Relaxed structures from a DFT study of the etch step (*Si)2(*SiCl)SiCl → the surface without it + SiCl2(g) (SiCl2 leaving, with its neighbour's Cl) on Si(100)-(2×1), with one Cl on each dimer atom

They can include metastable forms and reference structures, such as a clean host or a free molecule. Learned potentials proposed many of the starting structures, and made any amorphous part.

A slab (Cl6H16Si55), relaxed in r2SCAN+rVV10 with the first 32 atoms held:
77
Lattice="10.8715 0 0 0 10.8715 0 0 0 25" pbc="T T F"
H 0.805 0.805 6.004
H 6.24 0.804 6
H 1.913 1.913 6.004
H 7.35 1.914 6
H 3.523 3.523 6.004
H 8.958 3.522 6
H 4.63 4.63 6.004
H 10.068 4.632 6
H 0.804 6.24 6
H 6.241 6.241 6.004
H 1.914 7.35 6
H 7.348 7.348 6.004
H 3.522 8.958 6
H 8.959 8.959 6.004
H 4.632 10.068 6
H 10.066 10.066 6.004
Si 0 0 6.927
Si 5.436 0 6.927
Si 2.718 2.718 6.927
Si 8.154 2.718 6.927
Si 0 5.436 6.927
Si 5.436 5.436 6.927
Si 2.718 8.154 6.927
Si 8.154 8.154 6.927
Si 4.077 1.359 8.286
Si 9.513 1.359 8.286
Si 1.359 4.077 8.286
Si 6.795 4.077 8.286
Si 4.077 6.795 8.286
Si 9.513 6.795 8.286
Si 1.359 9.513 8.286
Si 6.795 9.513 8.286
Si 8.138 0.015 9.635
Si 5.482 2.672 9.621
Si 10.863 2.742 9.65
Si 2.686 5.468 9.638
Si 5.412 8.163 9.65
Si 10.869 8.156 9.63
Si 8.169 5.416 9.66
Si 2.737 10.856 9.66
Si 4.097 4.056 10.856
Si 9.5 9.525 10.945
Si 1.379 1.388 10.961
Si 1.322 6.831 11.043
Si 6.766 6.775 10.961
Si 6.815 1.339 11.067
Si 9.535 4.084 11.082
Si 4.069 9.49 11.082
Si 0.003 0.025 12.26
Si 2.775 2.788 12.267
Si 5.365 5.378 12.267
Si 8.129 8.151 12.26
Si 8.177 2.71 12.448
Si 5.442 10.848 12.449
Si 0.019 5.475 12.477
Si 2.678 8.136 12.477
Si 9.648 1.377 13.743
Si 4.123 1.462 13.723
Si 6.691 4.03 13.723
Si 1.703 4.318 13.708
Si 3.834 6.45 13.707
Si 9.416 6.861 13.746
Si 6.776 9.377 13.743
Si 1.293 9.61 13.746
Si 2.275 0.582 14.891
Si 0.68 2.42 14.907
Si 7.571 5.879 14.889
Si 5.732 7.473 14.906
Si 10.342 8.683 14.945
Si 8.625 10.4 14.933
Si 4.793 3.361 14.954
Cl 2.769 0.111 16.842
Cl 8.042 5.385 16.84
Cl 8.109 0.043 16.865
Cl 0.137 2.816 16.856
Cl 5.335 8.017 16.855
Cl 10.837 8.189 16.886

A slab (Cl6H16Si55), relaxed in r2SCAN+rVV10 with the first 32 atoms held:
77
Lattice="10.8715 0 0 0 10.8715 0 0 0 25" pbc="T T F"
H 0.805 0.805 6.004
H 6.24 0.804 6
H 1.913 1.913 6.004
H 7.35 1.914 6
H 3.523 3.523 6.004
H 8.958 3.522 6
H 4.63 4.63 6.004
H 10.068 4.632 6
H 0.804 6.24 6
H 6.241 6.241 6.004
H 1.914 7.35 6
H 7.348 7.348 6.004
H 3.522 8.958 6
H 8.959 8.959 6.004
H 4.632 10.068 6
H 10.066 10.066 6.004
Si 0 0 6.927
Si 5.436 0 6.927
Si 2.718 2.718 6.927
Si 8.154 2.718 6.927
Si 0 5.436 6.927
Si 5.436 5.436 6.927
Si 2.718 8.154 6.927
Si 8.154 8.154 6.927
Si 4.077 1.359 8.286
Si 9.513 1.359 8.286
Si 1.359 4.077 8.286
Si 6.795 4.077 8.286
Si 4.077 6.795 8.286
Si 9.513 6.795 8.286
Si 1.359 9.513 8.286
Si 6.795 9.513 8.286
Si 5.468 2.686 9.639
Si 8.163 5.412 9.65
Si 2.672 5.482 9.622
Si 0.015 8.138 9.635
Si 2.742 10.862 9.65
Si 8.156 10.869 9.63
Si 10.856 2.738 9.66
Si 5.416 8.169 9.66
Si 4.056 4.097 10.856
Si 9.525 9.501 10.945
Si 6.831 1.323 11.044
Si 1.388 1.379 10.961
Si 6.775 6.766 10.961
Si 9.49 4.069 11.082
Si 1.338 6.815 11.068
Si 4.084 9.535 11.082
Si 0.025 0.003 12.26
Si 2.789 2.775 12.267
Si 5.379 5.365 12.267
Si 8.151 8.129 12.259
Si 10.848 5.443 12.449
Si 2.71 8.177 12.449
Si 5.476 0.018 12.477
Si 8.135 2.678 12.477
Si 9.61 1.292 13.746
Si 4.318 1.703 13.708
Si 6.45 3.835 13.709
Si 1.462 4.122 13.723
Si 4.031 6.69 13.722
Si 9.376 6.777 13.743
Si 6.861 9.415 13.746
Si 1.377 9.648 13.744
Si 2.42 0.68 14.908
Si 0.581 2.275 14.89
Si 7.473 5.733 14.909
Si 5.878 7.571 14.89
Si 10.399 8.626 14.934
Si 8.683 10.342 14.945
Si 3.358 4.795 14.957
Cl 0.11 2.768 16.841
Cl 5.384 8.043 16.841
Cl 2.814 0.137 16.858
Cl 8.017 5.338 16.858
Cl 0.042 8.112 16.867
Cl 8.188 10.837 16.886
